Relaxed structures from a DFT study of these cases:
- tetrakis(ethylmethylamido)hafnium adsorbed on a full inhibitor layer of ethanol (bound by EtOH → C2H5O* + ½ H2; 4.7 per nm²) on bare Cu(111)
- the reaction Hf(NEtMe)4 → Hf(NEtMe)3* + NEtMe* (Hf(NEtMe)4 = tetrakis(ethylmethylamido)hafnium) at a full inhibitor layer of ethanol (bound by EtOH → C2H5O* + ½ H2; 4.7 per nm²) on bare Cu(111)
- the reaction [C2H5O]* + Hf(NEtMe)4 → NEtMe* + [C2H5O]Hf(NEtMe)3 (Hf(NEtMe)4 = tetrakis(ethylmethylamido)hafnium) at a full inhibitor layer of ethanol (bound by EtOH → C2H5O* + ½ H2; 4.7 per nm²) on bare Cu(111)
- the reaction Hf(NEtMe)4 → C12H31HfN4* + H* (by C-H scission; Hf(NEtMe)4 = tetrakis(ethylmethylamido)hafnium) at a full inhibitor layer of ethanol (bound by EtOH → C2H5O* + ½ H2; 4.7 per nm²) on bare Cu(111)
- tetrakis(ethylmethylamido)hafnium adsorbed on a full inhibitor layer of ethanol (bound by EtOH → C2H5O* + ½ H2; 4.7 per nm²), less one molecule per cell, on bare Cu(111)
- the reaction Hf(NEtMe)4 → Hf(NEtMe)3* + NEtMe* (Hf(NEtMe)4 = tetrakis(ethylmethylamido)hafnium) at a full inhibitor layer of ethanol (bound by EtOH → C2H5O* + ½ H2; 4.7 per nm²), less one molecule per cell, on bare Cu(111)
- the reaction [C2H5O]* + Hf(NEtMe)4 → NEtMe* + [C2H5O]Hf(NEtMe)3 (Hf(NEtMe)4 = tetrakis(ethylmethylamido)hafnium) at a full inhibitor layer of ethanol (bound by EtOH → C2H5O* + ½ H2; 4.7 per nm²), less one molecule per cell, on bare Cu(111)
- the reaction Hf(NEtMe)4 → C12H31HfN4* + H* (by C-H scission; Hf(NEtMe)4 = tetrakis(ethylmethylamido)hafnium) at a full inhibitor layer of ethanol (bound by EtOH → C2H5O* + ½ H2; 4.7 per nm²), less one molecule per cell, on bare Cu(111)

They can include metastable forms and reference structures, such as a clean host or a free molecule. Learned potentials proposed many of the starting structures, and made any amorphous part.

A slab (C26Cu108H67HfN4O7), relaxed in r2SCAN+rVV10 with the first 54 atoms held:
213
Lattice="13.0813 0 0 -6.5407 11.3288 0 0 0 30" pbc="T T F"
Cu 2.907 0 6
Cu 7.267 0 6
Cu 11.628 0 6
Cu 0.727 1.259 6
Cu 5.087 1.259 6
Cu 9.448 1.259 6
Cu -1.454 2.518 6
Cu 2.907 2.518 6
Cu 7.267 2.518 6
Cu 0.727 3.776 6
Cu 5.087 3.776 6
Cu 9.448 3.776 6
Cu -1.454 5.035 6
Cu 2.907 5.035 6
Cu 7.267 5.035 6
Cu -3.634 6.294 6
Cu 0.727 6.294 6
Cu 5.087 6.294 6
Cu -1.454 7.553 6
Cu 2.907 7.553 6
Cu 7.267 7.553 6
Cu -3.634 8.811 6
Cu 0.727 8.811 6
Cu 5.087 8.811 6
Cu -5.814 10.07 6
Cu -1.453 10.07 6
Cu 2.907 10.07 6
Cu 1.454 0 8.056
Cu 5.814 0 8.056
Cu 10.174 0 8.056
Cu -0.727 1.259 8.056
Cu 3.634 1.259 8.056
Cu 7.994 1.259 8.056
Cu 1.454 2.518 8.056
Cu 5.814 2.518 8.056
Cu 10.174 2.518 8.056
Cu -0.727 3.776 8.056
Cu 3.634 3.776 8.056
Cu 7.994 3.776 8.056
Cu -2.907 5.035 8.056
Cu 1.454 5.035 8.056
Cu 5.814 5.035 8.056
Cu -0.727 6.294 8.056
Cu 3.634 6.294 8.056
Cu 7.994 6.294 8.056
Cu -2.907 7.553 8.056
Cu 1.454 7.553 8.056
Cu 5.814 7.553 8.056
Cu -5.087 8.811 8.056
Cu -0.727 8.811 8.056
Cu 3.634 8.811 8.056
Cu -2.907 10.07 8.056
Cu 1.454 10.07 8.056
Cu 5.814 10.07 8.056
Cu 2.181 1.249 10.087
Cu 6.512 1.249 10.086
Cu 10.895 1.244 10.131
Cu -0.025 2.53 10.129
Cu 4.343 2.495 10.09
Cu 8.721 2.506 10.083
Cu 2.176 3.759 10.126
Cu 6.544 3.784 10.099
Cu 10.883 3.756 10.083
Cu 0.001 5.026 10.079
Cu 4.333 5.015 10.093
Cu 8.712 5.018 10.132
Cu -2.202 6.304 10.123
Cu 2.176 6.284 10.113
Cu 6.545 6.279 10.082
Cu 0.005 7.544 10.138
Cu 8.71 7.533 10.082
Cu 4.352 7.551 10.113
Cu -2.18 8.803 10.08
Cu 2.157 8.794 10.119
Cu 6.534 8.787 10.111
Cu -0.003 10.038 10.108
Cu -4.379 10.082 10.119
Cu 4.352 10.055 10.106
Cu -2.18 11.31 10.124
Cu 2.194 11.324 10.114
Cu 6.523 11.311 10.075
Cu 7.249 0.027 12.077
Cu 11.61 0.029 12.129
Cu 0.711 1.255 12.059
Cu 2.889 2.531 12.144
Cu 7.237 2.503 12.085
Cu 5.092 3.764 12.092
Cu 9.417 3.793 12.129
Cu -1.477 5.022 12.059
Cu 0.684 6.289 12.119
Cu 5.086 6.252 12.083
Cu 7.254 7.552 12.118
Cu -3.651 8.805 12.056
Cu -5.781 10.053 12.146
Cu -1.479 10.093 12.139
Cu 2.891 10.108 12.13
Cu 9.384 1.219 12.183
Cu 5.148 1.26 12.173
Cu -1.413 2.517 12.194
Cu 0.694 3.717 12.175
Cu 2.995 5.013 12.184
Cu 7.21 4.953 12.194
Cu -3.602 6.284 12.191
Cu -1.5 7.481 12.163
Cu 2.943 7.49 12.155
Cu 5.075 8.722 12.157
Cu 0.75 8.818 12.226
Cu -3.677 11.268 12.169
O 3.63 1.248 13.508
O 10.123 2.534 13.528
O 1.464 5.054 13.491
O 7.929 6.286 13.532
O -0.858 8.789 13.523
O 5.764 10.074 13.501
O 2.4 8.793 13.569
H 0.451 0.785 14.688
H 7.996 3.495 14.845
H 5.64 6.828 14.82
H -5.029 10.699 14.772
H 2.958 11.063 14.842
C 3.73 1.27 14.925
C 9.976 2.661 14.935
C 1.392 5.078 14.909
H -0.715 5.519 14.934
C 7.759 6.453 14.933
C -0.961 8.755 14.934
C 5.955 10.245 14.899
H 8.033 1.738 15.025
H 5.648 2.247 14.98
H -0.325 3.796 15.047
H -2.641 7.417 14.978
C 2.619 8.944 14.96
H -3.081 9.131 14.984
H 4.269 3.35 15.06
H 6.06 5.137 15.118
H 8.035 7.483 15.196
H 3.661 8.679 15.188
H 1.286 10.621 15.179
C -5.945 11.142 15.178
H 4.107 0.293 15.257
H 2.727 1.398 15.347
C 8.518 2.666 15.335
H 10.462 3.592 15.255
H 2.084 4.325 15.308
H 1.733 6.06 15.26
H -0.248 8.014 15.322
H -0.672 9.734 15.333
H 5.043 10.67 15.335
H 10.506 1.828 15.419
C 4.645 2.378 15.395
C -0.02 4.795 15.374
C 6.334 6.168 15.354
C -2.363 8.399 15.372
H 6.108 9.255 15.352
C 2.325 10.363 15.397
H 8.455 5.782 15.455
H 1.977 8.241 15.506
H -5.81 11.314 16.25
H 8.409 2.776 16.418
H 6.208 6.328 16.43
H 4.714 2.385 16.487
H -0.099 4.846 16.463
H -2.438 8.376 16.463
H 2.504 10.494 16.468
H 1.458 2.585 16.752
H -0.704 1.697 16.867
H 7.263 8.757 17.136
H -1.578 10.963 17.193
H -4.387 9.748 17.427
C 1.527 2.52 17.849
C -5.032 8.976 17.875
H -0.325 9.93 17.902
H 5.373 10.779 17.85
C -0.645 1.55 17.958
H -4.41 8.076 17.976
H 10.536 0.541 18.066
H 2.584 2.408 18.103
C -1.008 10.759 18.102
H 1.18 3.485 18.249
H 6.138 0.311 18.325
C 11.575 0.362 18.348
N 0.742 1.411 18.359
H -1.068 2.471 18.398
H 5.646 8.46 18.964
H -2.482 9.487 19.016
N 7.495 9.437 19.133
H 7.318 6.616 19.159
H 4.755 1.903 19.326
C -1.954 10.418 19.25
H 11.601 0.182 19.428
N 3.601 0.116 19.533
Hf -4.977 11.321 19.59
C 6.481 8.561 19.681
C 6.984 7.165 20.041
C 4.179 1.334 20.069
H -1.358 10.213 20.157
H 3.392 2.003 20.439
H 6.187 6.583 20.509
H 6.068 9.04 20.574
H 7.822 7.225 20.739
H -0.446 1.988 20.778
H 4.849 1.125 20.918
N 0.84 0.464 21.447
C -0.141 1.501 21.705
H -4.543 9.333 21.796
H -3.292 10.545 22.103
H 12.039 1.095 22.19
H 0.26 2.278 22.374
C -4.213 10.108 22.495
C -5.286 11.166 22.69
H -6.162 10.71 23.181
H 1.625 0.603 23.392
H -3.98 9.621 23.443

A slab (C26Cu108H67HfN4O7), relaxed in r2SCAN+rVV10 with the first 54 atoms held:
213
Lattice="13.0813 0 0 -6.5407 11.3288 0 0 0 30" pbc="T T F"
Cu 2.907 0 6
Cu 7.267 0 6
Cu 11.628 0 6
Cu 0.727 1.259 6
Cu 5.087 1.259 6
Cu 9.448 1.259 6
Cu -1.454 2.518 6
Cu 2.907 2.518 6
Cu 7.267 2.518 6
Cu 0.727 3.776 6
Cu 5.087 3.776 6
Cu 9.448 3.776 6
Cu -1.454 5.035 6
Cu 2.907 5.035 6
Cu 7.267 5.035 6
Cu -3.634 6.294 6
Cu 0.727 6.294 6
Cu 5.087 6.294 6
Cu -1.454 7.553 6
Cu 2.907 7.553 6
Cu 7.267 7.553 6
Cu -3.634 8.811 6
Cu 0.727 8.811 6
Cu 5.087 8.811 6
Cu -5.814 10.07 6
Cu -1.453 10.07 6
Cu 2.907 10.07 6
Cu 1.454 0 8.056
Cu 5.814 0 8.056
Cu 10.174 0 8.056
Cu -0.727 1.259 8.056
Cu 3.634 1.259 8.056
Cu 7.994 1.259 8.056
Cu 1.454 2.518 8.056
Cu 5.814 2.518 8.056
Cu 10.174 2.518 8.056
Cu -0.727 3.776 8.056
Cu 3.634 3.776 8.056
Cu 7.994 3.776 8.056
Cu -2.907 5.035 8.056
Cu 1.454 5.035 8.056
Cu 5.814 5.035 8.056
Cu -0.727 6.294 8.056
Cu 3.634 6.294 8.056
Cu 7.994 6.294 8.056
Cu -2.907 7.553 8.056
Cu 1.454 7.553 8.056
Cu 5.814 7.553 8.056
Cu -5.087 8.811 8.056
Cu -0.727 8.811 8.056
Cu 3.634 8.811 8.056
Cu -2.907 10.07 8.056
Cu 1.454 10.07 8.056
Cu 5.814 10.07 8.056
Cu 2.181 1.248 10.082
Cu 6.512 1.248 10.085
Cu 10.897 1.243 10.13
Cu -0.025 2.531 10.128
Cu 4.346 2.493 10.087
Cu 8.722 2.506 10.081
Cu 2.177 3.758 10.121
Cu 6.546 3.784 10.095
Cu 10.884 3.756 10.081
Cu 0.002 5.027 10.077
Cu 4.334 5.014 10.089
Cu 8.714 5.017 10.13
Cu -2.201 6.306 10.123
Cu 2.176 6.283 10.109
Cu 6.547 6.28 10.079
Cu 0.006 7.544 10.142
Cu 8.71 7.533 10.081
Cu 4.352 7.552 10.11
Cu -2.179 8.802 10.077
Cu 2.157 8.795 10.117
Cu 6.535 8.786 10.111
Cu -0.003 10.037 10.106
Cu -4.379 10.082 10.118
Cu 4.353 10.055 10.106
Cu -2.18 11.311 10.124
Cu 2.195 11.325 10.112
Cu 6.522 11.31 10.073
Cu 7.25 0.026 12.073
Cu 11.612 0.028 12.133
Cu 0.712 1.254 12.055
Cu 2.892 2.527 12.131
Cu 7.239 2.503 12.082
Cu 5.096 3.763 12.087
Cu 9.419 3.792 12.127
Cu -1.474 5.022 12.057
Cu 0.687 6.286 12.123
Cu 5.087 6.251 12.078
Cu 2.944 7.487 12.147
Cu 7.254 7.551 12.119
Cu -3.651 8.805 12.053
Cu -5.781 10.054 12.147
Cu -1.479 10.093 12.13
Cu 2.893 10.109 12.129
Cu 9.386 1.218 12.179
Cu 5.151 1.259 12.182
Cu -1.41 2.516 12.194
Cu 0.696 3.715 12.174
Cu 2.996 5.009 12.176
Cu 7.213 4.953 12.19
Cu -3.599 6.283 12.19
Cu -1.497 7.482 12.169
Cu 5.077 8.721 12.155
Cu 0.748 8.817 12.232
Cu -3.678 11.27 12.168
O 3.623 1.254 13.507
O 10.128 2.531 13.523
O 1.476 5.043 13.49
O 7.936 6.283 13.528
O -0.867 8.805 13.528
O 5.766 10.064 13.502
O 2.398 8.785 13.56
H 0.339 0.792 14.765
H -5.052 10.775 14.773
C 3.64 1.335 14.924
C 9.991 2.625 14.933
H 8.01 3.462 14.879
C 1.437 5.037 14.909
C 7.781 6.408 14.935
H 5.654 6.749 14.871
C -1.004 8.832 14.937
H -3.139 9.116 14.927
C 5.967 10.182 14.904
H 2.966 11.013 14.908
H 8.048 1.7 15.01
H 4.341 3.366 14.986
H -0.623 5.657 14.993
H -2.626 7.424 14.998
C 2.599 8.897 14.957
H 5.627 2.154 15.072
H -0.378 3.905 15.061
H 6.111 5.055 15.083
H 8.04 7.435 15.224
H 3.635 8.615 15.192
H 1.281 10.581 15.194
C -5.987 11.14 15.21
H 3.914 0.348 15.323
H 2.627 1.563 15.274
C 8.535 2.621 15.343
H 10.478 3.549 15.271
H 2.069 4.215 15.274
H 1.873 5.976 15.274
H 6.192 9.184 15.306
H -0.772 9.843 15.294
H 10.524 1.781 15.393
C 4.612 2.39 15.402
C 0.017 4.867 15.401
H 8.498 5.737 15.429
C 6.368 6.079 15.364
H -0.268 8.145 15.378
C -2.4 8.432 15.358
C 2.312 10.306 15.427
H 5.037 10.526 15.372
H 1.942 8.185 15.474
H -5.849 11.271 16.288
H 8.434 2.7 16.429
H 6.257 6.185 16.448
H -2.498 8.447 16.448
H 4.602 2.459 16.494
H -0.032 4.899 16.493
H 2.467 10.405 16.506
H 1.337 2.515 16.877
H -0.823 1.567 16.973
H 7.079 8.555 17.251
H -1.752 10.992 17.253
H -4.565 9.572 17.407
C 7.917 8.807 17.92
H -0.46 9.955 17.881
C 1.399 2.442 17.974
H -4.526 7.916 18.001
H 5.288 10.656 17.996
C -0.76 1.437 18.067
C -1.15 10.763 18.136
H 10.434 0.401 18.191
H 2.454 2.343 18.238
H 5.989 0.316 18.373
H 1.033 3.398 18.381
C 11.476 0.243 18.477
N 0.628 1.318 18.47
H -1.192 2.358 18.498
H -2.573 9.43 19.043
H 5.653 8.208 19.18
N 7.447 9.296 19.201
C -2.052 10.359 19.3
H 7.463 6.491 19.447
H 4.628 1.83 19.477
H 11.504 0.086 19.56
N 3.496 0.027 19.658
Hf -5.082 11.199 19.662
C 6.506 8.408 19.854
C 4.07 1.237 20.215
H -1.423 10.128 20.177
C 7.107 7.076 20.297
H 3.282 1.885 20.615
H 6.099 8.928 20.727
H 6.362 6.475 20.823
H 4.757 1.013 21.046
H 7.951 7.245 20.97
H -0.598 1.795 21.191
N 0.753 0.242 21.528
C -0.175 1.232 22.025
H -4.701 9.874 22.061
H 12.076 0.761 22.573
C -5.244 10.694 22.555
H 0.292 1.958 22.704
H 3.091 0.481 23.011
H 7.011 10.214 23.107
C 2.242 0.047 23.542
H 1.738 0.843 24.091
H -3.92 10.657 24.272

A slab (C14Cu108H35O7), relaxed in r2SCAN+rVV10 with the first 54 atoms held:
164
Lattice="13.0813 0 0 -6.5407 11.3288 0 0 0 25" pbc="T T F"
Cu 2.907 0 6
Cu 7.267 0 6
Cu 11.628 0 6
Cu 0.727 1.259 6
Cu 5.087 1.259 6
Cu 9.448 1.259 6
Cu -1.454 2.518 6
Cu 2.907 2.518 6
Cu 7.267 2.518 6
Cu 0.727 3.776 6
Cu 5.087 3.776 6
Cu 9.448 3.776 6
Cu -1.454 5.035 6
Cu 2.907 5.035 6
Cu 7.267 5.035 6
Cu -3.634 6.294 6
Cu 0.727 6.294 6
Cu 5.087 6.294 6
Cu -1.454 7.553 6
Cu 2.907 7.553 6
Cu 7.267 7.553 6
Cu -3.634 8.811 6
Cu 0.727 8.811 6
Cu 5.087 8.811 6
Cu -5.814 10.07 6
Cu -1.453 10.07 6
Cu 2.907 10.07 6
Cu 1.454 0 8.056
Cu 5.814 0 8.056
Cu 10.174 0 8.056
Cu -0.727 1.259 8.056
Cu 3.634 1.259 8.056
Cu 7.994 1.259 8.056
Cu 1.454 2.518 8.056
Cu 5.814 2.518 8.056
Cu 10.174 2.518 8.056
Cu -0.727 3.776 8.056
Cu 3.634 3.776 8.056
Cu 7.994 3.776 8.056
Cu -2.907 5.035 8.056
Cu 1.454 5.035 8.056
Cu 5.814 5.035 8.056
Cu -0.727 6.294 8.056
Cu 3.634 6.294 8.056
Cu 7.994 6.294 8.056
Cu -2.907 7.553 8.056
Cu 1.454 7.553 8.056
Cu 5.814 7.553 8.056
Cu -5.087 8.811 8.056
Cu -0.727 8.811 8.056
Cu 3.634 8.811 8.056
Cu -2.907 10.07 8.056
Cu 1.454 10.07 8.056
Cu 5.814 10.07 8.056
Cu 2.183 1.241 10.082
Cu 10.907 1.242 10.112
Cu 6.518 1.253 10.091
Cu -0.018 2.522 10.102
Cu 4.352 2.489 10.086
Cu 8.722 2.519 10.081
Cu 2.177 3.763 10.11
Cu 6.546 3.782 10.102
Cu 10.887 3.774 10.09
Cu -0.017 5.027 10.106
Cu 4.332 5.014 10.092
Cu 8.717 5.024 10.132
Cu -2.19 6.286 10.139
Cu 2.172 6.283 10.115
Cu 6.547 6.276 10.074
Cu -4.356 7.549 10.099
Cu -0.001 7.54 10.135
Cu 4.352 7.553 10.119
Cu -2.188 8.81 10.088
Cu 2.173 8.794 10.092
Cu 6.529 8.791 10.115
Cu -0.016 10.05 10.118
Cu 4.348 10.053 10.111
Cu -2.184 11.312 10.127
Cu 2.178 11.305 10.077
Cu 6.523 11.299 10.073
Cu -4.374 10.067 10.155
Cu 0.704 1.247 12.044
Cu 7.265 0.031 12.105
Cu 11.579 0.032 12.147
Cu 9.407 1.234 12.093
Cu 2.895 2.532 12.117
Cu 7.267 2.499 12.111
Cu 11.631 2.472 12.141
Cu 0.704 3.703 12.122
Cu 5.099 3.766 12.08
Cu 5.077 6.258 12.079
Cu 7.239 7.551 12.09
Cu -3.667 8.818 12.147
Cu 2.883 10.115 12.135
Cu 5.159 1.264 12.178
Cu 9.398 3.719 12.161
Cu -1.475 5.045 12.162
Cu 2.982 5.02 12.181
Cu 7.218 4.959 12.194
Cu -3.619 6.287 12.164
Cu 0.681 6.305 12.153
Cu -1.448 7.524 12.153
Cu 2.933 7.507 12.162
Cu 5.064 8.74 12.175
Cu 0.706 8.817 12.155
Cu -5.79 10.07 12.166
Cu -1.409 10.098 12.177
Cu -3.675 11.31 12.177
O 3.655 1.311 13.529
O 1.432 4.974 13.494
O 7.913 6.315 13.536
O -2.208 8.785 13.536
O 2.198 8.818 13.531
O 5.788 10.097 13.529
O 10.879 3.686 13.555
H -0.178 1.147 14.673
H 4.027 3.709 14.68
H 5.501 5.87 14.653
H 1.196 0.045 14.835
H 5.532 2.786 14.786
C 3.764 1.58 14.92
H 10.439 2.225 14.932
C 10.775 3.272 14.91
C 1.257 4.815 14.898
H -0.754 5.565 14.886
C 7.501 6.635 14.864
H 7.186 7.685 14.89
C -2.278 8.516 14.928
C 2.287 8.969 14.941
C 5.823 10.404 14.917
H 4.282 8.179 15.042
H 0.988 3.769 15.104
H -2.444 7.439 15.065
H -4.339 9.087 15.078
C 0.186 0.256 15.195
C 4.515 2.865 15.18
H 8.825 4.108 15.178
H 0.475 6.79 15.209
H 2.554 10.009 15.168
H 6.655 4.705 15.311
C 6.362 5.755 15.322
H 3.017 6.98 15.302
H 4.801 10.616 15.256
H 4.298 0.748 15.395
H 2.755 1.628 15.351
H -1.31 3.309 15.37
H 2.213 5.008 15.4
C 0.188 5.755 15.407
H -1.31 8.762 15.384
H 1.298 8.788 15.382
H 8.361 6.533 15.536
C 3.309 8.012 15.51
H 6.178 9.523 15.467
H -3.208 10.373 15.491
C -3.393 9.304 15.577
C 9.803 4.148 15.663
H -2.938 5.186 15.658
H 0.231 0.471 16.267
H 4.567 3.078 16.252
H 6.05 6.024 16.335
H 0.03 5.631 16.482
H 3.411 8.138 16.592
H -3.488 9.049 16.637
H 9.698 3.819 16.7

A slab (C26Cu108H67HfN4O7), relaxed in r2SCAN+rVV10 with the first 54 atoms held:
213
Lattice="13.0813 0 0 -6.5407 11.3288 0 0 0 30" pbc="T T F"
Cu 2.907 0 6
Cu 7.267 0 6
Cu 11.628 0 6
Cu 0.727 1.259 6
Cu 5.087 1.259 6
Cu 9.448 1.259 6
Cu -1.454 2.518 6
Cu 2.907 2.518 6
Cu 7.267 2.518 6
Cu 0.727 3.776 6
Cu 5.087 3.776 6
Cu 9.448 3.776 6
Cu -1.454 5.035 6
Cu 2.907 5.035 6
Cu 7.267 5.035 6
Cu -3.634 6.294 6
Cu 0.727 6.294 6
Cu 5.087 6.294 6
Cu -1.454 7.553 6
Cu 2.907 7.553 6
Cu 7.267 7.553 6
Cu -3.634 8.811 6
Cu 0.727 8.811 6
Cu 5.087 8.811 6
Cu -5.814 10.07 6
Cu -1.453 10.07 6
Cu 2.907 10.07 6
Cu 1.454 0 8.056
Cu 5.814 0 8.056
Cu 10.174 0 8.056
Cu -0.727 1.259 8.056
Cu 3.634 1.259 8.056
Cu 7.994 1.259 8.056
Cu 1.454 2.518 8.056
Cu 5.814 2.518 8.056
Cu 10.174 2.518 8.056
Cu -0.727 3.776 8.056
Cu 3.634 3.776 8.056
Cu 7.994 3.776 8.056
Cu -2.907 5.035 8.056
Cu 1.454 5.035 8.056
Cu 5.814 5.035 8.056
Cu -0.727 6.294 8.056
Cu 3.634 6.294 8.056
Cu 7.994 6.294 8.056
Cu -2.907 7.553 8.056
Cu 1.454 7.553 8.056
Cu 5.814 7.553 8.056
Cu -5.087 8.811 8.056
Cu -0.727 8.811 8.056
Cu 3.634 8.811 8.056
Cu -2.907 10.07 8.056
Cu 1.454 10.07 8.056
Cu 5.814 10.07 8.056
Cu 2.185 1.239 10.064
Cu 6.524 1.229 10.114
Cu 10.879 1.239 10.126
Cu -0.016 2.529 10.108
Cu 4.367 2.483 10.08
Cu 8.725 2.507 10.081
Cu 2.182 3.764 10.104
Cu 6.554 3.772 10.109
Cu 10.886 3.755 10.078
Cu 0.003 5.029 10.073
Cu 4.33 5.013 10.085
Cu 8.717 5.02 10.137
Cu -2.203 6.303 10.105
Cu 2.172 6.279 10.105
Cu 6.545 6.276 10.073
Cu -0.003 7.544 10.137
Cu 8.718 7.55 10.096
Cu 4.351 7.551 10.104
Cu -2.174 8.82 10.095
Cu 2.166 8.804 10.093
Cu 6.53 8.787 10.111
Cu -4.37 10.069 10.137
Cu 4.333 10.058 10.11
Cu -2.172 11.31 10.137
Cu 6.521 11.307 10.064
Cu 0.001 10.067 10.157
Cu 2.151 11.316 10.176
Cu 0.72 1.252 12.034
Cu -1.467 5.026 12.041
Cu 11.602 0.013 12.105
Cu -1.372 2.501 12.141
Cu 2.887 2.539 12.076
Cu 7.244 2.52 12.107
Cu 0.71 3.736 12.139
Cu 5.091 3.773 12.077
Cu 9.441 3.8 12.143
Cu 5.071 6.245 12.067
Cu 0.683 6.297 12.141
Cu 2.933 7.479 12.119
Cu 7.243 7.541 12.103
Cu -3.668 8.824 12.114
Cu -5.78 10.069 12.137
Cu 9.409 1.226 12.209
Cu 5.103 1.297 12.188
Cu 2.966 5.008 12.191
Cu 7.22 4.97 12.186
Cu -3.606 6.271 12.173
Cu -1.444 7.499 12.152
Cu 5.065 8.709 12.152
Cu 0.725 8.796 12.169
Cu -1.423 10.084 12.2
Cu 2.908 10.078 12.171
Cu -3.677 11.313 12.164
Cu 0.65 11.312 12.431
H 7.955 1.343 13.065
O 3.529 1.329 13.539
O 10.32 2.605 13.523
O 1.377 5.028 13.547
O -2.306 8.611 13.545
O 2.291 8.702 13.542
O 5.789 10.054 13.471
O 7.886 6.309 13.558
C -0.137 10.757 14.268
H -1.214 10.916 14.388
H 0.046 9.702 14.492
H 3.828 3.806 14.627
H -1.11 4.941 14.596
H 5.478 5.685 14.6
H -0.28 1.092 14.717
H 1.122 0.014 14.756
H -4.579 9.039 14.825
C 3.224 1.752 14.862
H 2.157 1.997 14.916
C 10.293 2.523 14.94
C 1.023 4.893 14.92
H -0.389 6.519 14.934
C 7.451 6.478 14.906
H 3.415 6.649 14.884
C -2.561 8.33 14.909
C 2.278 8.469 14.944
C 5.792 10.32 14.864
H 8.246 3.117 15.044
H -2.822 7.267 15.013
H 7.109 7.511 15.04
H 8.219 0.26 15.14
H 4.396 8.097 15.1
C 0.127 0.183 15.175
H 6.837 1.343 15.152
H 10.123 1.478 15.231
H 5.117 2.725 15.178
H 1.053 3.829 15.19
H 6.65 4.494 15.165
H 9.397 4.45 15.214
C -0.352 5.459 15.197
H 1.339 7.966 15.209
H 4.758 10.49 15.179
C 7.137 0.293 15.308
H 11.272 2.819 15.341
C 4.052 2.948 15.271
C 6.332 5.531 15.266
H -3.409 10.258 15.316
C 3.453 7.624 15.379
C -3.679 9.206 15.422
H 6.163 9.435 15.399
H 3.401 0.916 15.549
C 9.201 3.409 15.485
H 1.774 5.408 15.532
H -1.64 8.499 15.485
H 2.275 9.436 15.462
H 8.308 6.331 15.576
H 0.229 0.343 16.251
H 3.843 3.229 16.308
H -0.616 5.351 16.254
H 6 5.7 16.296
H 3.441 7.472 16.463
H -3.904 9.001 16.473
H -1.635 10.478 16.486
H 9.121 3.327 16.572
N 0.35 11.228 16.691
H 5.008 0.875 16.899
H 11.129 0.447 16.953
C -1.063 11.22 17.048
H 3.568 10.343 17.053
H -0.093 8.587 17.36
H 1.05 7.281 17.694
C 4.111 11.086 17.656
H 6.753 2.284 17.752
H -1.197 10.97 18.112
H -1.115 2.12 18.244
C 0.449 8.08 18.16
H 4.913 10.539 18.183
H 10.495 3.089 18.349
Hf 1.31 11.025 18.481
N 9.748 0.422 18.567
C 6.933 2.767 18.718
H 6.509 3.771 18.664
H 8.013 2.864 18.85
H -0.286 7.584 18.815
C 11.174 2.451 18.919
N 1.283 9.015 18.895
C 10.422 1.27 19.531
H 2.55 7.462 19.519
H 5.216 1.957 19.742
H -1.443 3.059 19.699
C 6.314 1.987 19.87
C 2.004 8.32 19.947
N 6.844 0.642 19.997
H 11.136 0.666 20.12
H 3.784 9.551 20.053
H 9.674 1.64 20.237
H 1.282 7.882 20.658
C 2.983 9.2 20.704
H 6.488 2.539 20.808
H 2.491 10.08 21.131
H -1.35 11.274 21.13
H 0.108 10.278 21.229
C -0.248 11.307 21.162
H 3.431 8.641 21.528
H 6.57 0.497 22.092
